Relaxed crystal structures

In2IrO6 (P42/mnm), relaxed in r2SCAN+rVV10:
{"group": "P4_2/mnm", "cell": {"a": 4.723, "c": 9.82}, "sites": [["In", "4e", 0, 0, 0.3318], ["Ir", "2a", 0, 0, 0], ["O", "4f", 0.2793, 0.2793, 0], ["O", "8j", 0.313, 0.313, 0.3475]]}

CrB2O6 (P21), relaxed in r2SCAN+rVV10:
{"group": "P2_1", "cell": {"a": 4.67, "b": 4.161, "c": 9.999, "beta": 89.77}, "sites": [["B", "2a", 0.9009, 0.4381, 0.0628], ["B", "2a", 0.5948, 0.9335, 0.066], ["Cr", "2a", 0.7502, 0.72, 0.3133], ["O", "2a", 0.8759, 0.0919, 0.0272], ["O", "2a", 0.6265, 0.5938, 0.0168], ["O", "2a", 0.9536, 0.4997, 0.197], ["O", "2a", 0.5398, 0.9502, 0.2023], ["O", "2a", 0.9489, 0.9314, 0.402], ["O", "2a", 0.5534, 0.5066, 0.4029]]}

MoB2O6 (P21), relaxed in r2SCAN+rVV10:
{"group": "P2_1", "cell": {"a": 4.643, "b": 4.157, "c": 10.449, "beta": 89.86}, "sites": [["B", "2a", 0.9054, 0.4381, 0.0621], ["B", "2a", 0.592, 0.9376, 0.0634], ["Mo", "2a", 0.7503, 0.7267, 0.3137], ["O", "2a", 0.8772, 0.0916, 0.0269], ["O", "2a", 0.6244, 0.5926, 0.0215], ["O", "2a", 0.9661, 0.494, 0.1901], ["O", "2a", 0.5324, 0.9694, 0.193], ["O", "2a", 0.965, 0.9528, 0.4065], ["O", "2a", 0.5353, 0.4979, 0.4059]]}

CaV2O6 (I4/mmm), relaxed in r2SCAN+rVV10:
{"group": "I4/mmm", "cell": {"a": 3.62, "c": 16.711}, "sites": [["Ca", "2a", 0, 0, 0], ["V", "4e", 0, 0, 0.3733], ["O", "4e", 0, 0, 0.2802], ["O", "8g", 0, 0.5, 0.091]]}

ZnV2O6 (Ccce), relaxed in r2SCAN+rVV10:
{"group": "Ccce", "origin": 1, "cell": {"a": 5.005, "b": 16.655, "c": 5.005}, "sites": [["Zn", "4a", 0, 0, 0], ["V", "8f", 0, 0.3805, 0], ["O", "8f", 0, 0.2872, 0], ["O", "16i", 0.1996, 0.0843, 0.1996]]}

CuV2O6 (Cmce), relaxed in r2SCAN+rVV10:
{"group": "Cmce", "cell": {"a": 16.73, "b": 4.973, "c": 4.973}, "sites": [["Cu", "4a", 0, 0, 0], ["V", "8d", 0.3816, 0, 0], ["O", "8d", 0.2886, 0, 0], ["O", "16g", 0.0842, 0.1892, 0.1892]]}

HgV2O6 (Ccce), relaxed in r2SCAN+rVV10:
{"group": "Ccce", "origin": 1, "cell": {"a": 5.075, "b": 17.529, "c": 5.075}, "sites": [["Hg", "4a", 0, 0, 0], ["V", "8f", 0, 0.3701, 0], ["O", "8f", 0, 0.2814, 0], ["O", "16i", 0.2121, 0.0974, 0.2121]]}

ZnV2O6 (P42/mnm), relaxed in r2SCAN+rVV10:
{"group": "P4_2/mnm", "cell": {"a": 4.534, "c": 8.594}, "sites": [["V", "4e", 0, 0, 0.3315], ["Zn", "2a", 0, 0, 0], ["O", "4f", 0.3147, 0.3147, 0], ["O", "8j", 0.2911, 0.2911, 0.3166]]}

PuB2O6 (C2/c), relaxed in r2SCAN+rVV10:
{"group": "C2/c", "cell": {"a": 12.48, "b": 4.156, "c": 10.166, "beta": 122.3}, "sites": [["Pu", "4e", 0, 0.2247, 0.25], ["B", "8f", 0.2014, 0.6265, 0.2563], ["O", "8f", 0.0804, 0.2275, 0.4523], ["O", "8f", 0.1086, 0.7351, 0.2715], ["O", "8f", 0.201, 0.2963, 0.2369]]}

NiGe2O6 (P42/mnm), relaxed in r2SCAN+rVV10:
{"group": "P4_2/mnm", "cell": {"a": 4.349, "c": 8.599}, "sites": [["Ge", "4e", 0, 0, 0.3331], ["Ni", "2a", 0, 0, 0], ["O", "4f", 0.304, 0.304, 0], ["O", "8j", 0.3076, 0.3076, 0.3337]]}
